Relaxed surfaces of ZnSnAs2 (I-42d)

Miller indices refer to the conventional cell with roughly a = 5.8 Å, c = 11.7 Å. A slab's termination, or an adsorbate's site, needn't be the most stable one. Unless it was free, the lattice is the bulk crystal's, which may come from another functional.

A (101) slab (24 As, 12 Sn and 12 Zn atoms), relaxed in r2SCAN+rVV10 with the first 22 atoms held:
48
Lattice="5.8381 0 0 0 13.0919 0 0 0 29.9565" pbc="T T F"
As 1.46 5.842 11.837
As 4.379 12.388 11.837
Zn 2.919 3.942 12.366
Zn 0 10.488 12.366
As 1.599 1.981 13.019
As 4.518 8.527 13.019
Zn 2.919 0.019 13.672
Zn 0 6.565 13.672
As 4.379 4.665 14.2
As 1.46 11.211 14.2
Sn 0 2.641 14.978
Sn 2.919 9.187 14.978
As 4.239 0.679 15.631
As 1.32 7.225 15.631
Sn 2.919 5.263 16.285
Sn 0 11.809 16.285
As 1.46 3.239 17.063
As 4.379 9.785 17.063
Zn 2.919 1.339 17.591
Zn 0 7.885 17.591
As 4.518 5.923 18.244
As 1.599 12.469 18.244
As 4.151 11.029 7.488
As 2.059 5.302 7.805
Zn 5.779 12.595 7.998
Zn 5.3 9.271 8.714
Zn 2.675 3.183 8.759
As 4.075 7.001 8.829
As 1.589 0.878 8.963
Sn 0.149 5.344 9.652
Sn 2.949 11.757 9.707
As 1.261 9.774 10.343
As 4.404 3.341 10.411
Sn 0.025 1.307 11.073
Sn 2.92 7.829 11.063
Zn 5.742 3.9 18.88
Zn 2.906 10.486 18.917
As 4.199 2.106 19.539
As 1.503 8.594 19.47
Sn 5.768 0.074 20.194
Sn 3.03 6.584 20.258
As 1.033 4.915 20.84
As 4.439 10.933 20.784
Sn 2.805 2.856 21.848
Sn 0.383 8.985 21.867
Zn 2.826 12.245 21.857
As 5.134 6.348 22.011
As 1.195 0.733 22.404

A (103) slab (32 As, 16 Sn and 16 Zn atoms), relaxed in r2SCAN+rVV10 with the first 22 atoms held:
64
Lattice="5.8381 0 0 0 21.0729 0 0 0 27.2657" pbc="T T F"
Zn 2.919 8.145 11.604
Zn 0 18.682 11.604
As 1.599 10.173 12.01
As 4.518 20.709 12.01
Zn 0 1.664 12.415
Zn 2.919 12.2 12.415
As 4.379 3.575 12.899
As 1.46 14.112 12.899
Sn 0 5.719 13.227
Sn 2.919 16.255 13.227
As 4.239 7.747 13.633
As 1.32 18.283 13.633
Sn 0 9.774 14.039
Sn 2.919 20.311 14.039
As 1.46 1.381 14.367
As 4.379 11.918 14.367
Zn 2.919 3.293 14.85
Zn 0 13.829 14.85
As 1.599 5.32 15.256
As 4.518 15.857 15.256
Zn 2.919 7.348 15.662
Zn 0 17.884 15.662
As 2.106 6.251 7.449
As 4.157 0.316 7.716
As 1.41 10.917 7.742
Sn 2.667 8.66 8.167
Sn 5.06 18.869 8.169
As 3.99 4.872 8.335
As 1.315 14.979 8.44
Zn 2.522 12.888 8.749
Zn 5.727 1.641 8.793
Zn 0.053 6.327 9.057
Zn 2.605 16.705 9.475
As 1.448 18.916 9.574
As 4.629 8.371 9.779
Sn 2.875 0.009 9.993
Sn 0.028 10.636 9.964
As 4.267 12.633 10.405
As 1.426 2.154 10.481
Sn 3.041 4.283 10.714
Sn 0.088 14.639 10.699
As 1.394 6.245 11.134
As 4.397 16.751 11.115
As 4.314 19.784 16.132
As 1.478 9.279 16.151
Sn 0.122 0.674 16.552
Sn 3.007 11.391 16.567
As 4.345 2.803 16.784
As 1.348 13.397 16.861
Sn 5.794 4.948 17.273
Sn 2.947 15.394 17.302
As 1.71 17.658 17.486
As 4.367 7.114 17.691
Zn 5.524 9.324 17.791
Zn 2.972 19.703 18.209
Zn 2.808 3.315 18.473
Zn 5.441 13.141 18.517
As 4.234 11.051 18.826
As 1.071 0.085 18.931
Sn 2.141 7.161 19.097
Sn 5.586 17.369 19.098
As 1.238 4.641 19.549
As 4.329 15.113 19.524
As 5.025 19.779 19.816

A (101) slab (24 As, 12 Sn and 12 Zn atoms), relaxed in r2SCAN+rVV10 with the first 24 atoms held:
48
Lattice="7.1673 0 0 -2.4118 10.664 0 0 0 30.6097" pbc="T T F"
Zn 4.79 1.06 11.712
Zn 0 6.392 11.712
As 3.535 3.065 12.366
As -1.254 8.397 12.366
Zn 1.206 2.658 13.019
Zn 3.584 7.99 13.019
As 0.065 4.765 13.547
As 2.443 10.097 13.547
Sn 4.79 4.256 14.325
Sn 0 9.588 14.325
As 1.271 1.184 14.978
As 3.649 6.516 14.978
Sn 5.995 0.523 15.631
Sn 1.206 5.855 15.631
As 4.741 2.68 16.409
As -0.048 8.012 16.409
Zn 2.412 2.121 16.938
Zn 4.79 7.453 16.938
As 1.158 4.125 17.591
As 3.535 9.457 17.591
Zn 5.995 3.719 18.244
Zn 1.206 9.051 18.244
As 2.477 0.493 18.773
As 4.855 5.825 18.773
As 1.467 6.76 7.372
As 2.218 4.518 8.081
As 4.952 9.146 8.189
Zn -0.748 7.229 8.252
Sn 2.552 8.482 9.133
Sn 0.245 3.465 9.473
As 3.804 0.171 9.58
As 5.865 5.458 9.802
Sn -0.991 10.069 10.312
Sn 3.433 4.859 10.475
As 0.023 1.525 11.157
As 2.303 7.018 11.278
Sn -2.339 10.656 19.547
Sn 2.438 5.222 19.575
As 5.951 2.187 20.164
As 1.16 7.489 20.177
Sn -1.32 6.967 20.948
Sn 3.688 1.054 21.052
Zn 2.53 8.982 21.42
As 2.341 3.418 21.587
Zn -0.131 3.61 21.783
As 4.862 9.286 21.8
Zn 4.132 4.528 22.587
As -0.985 5.464 23.086
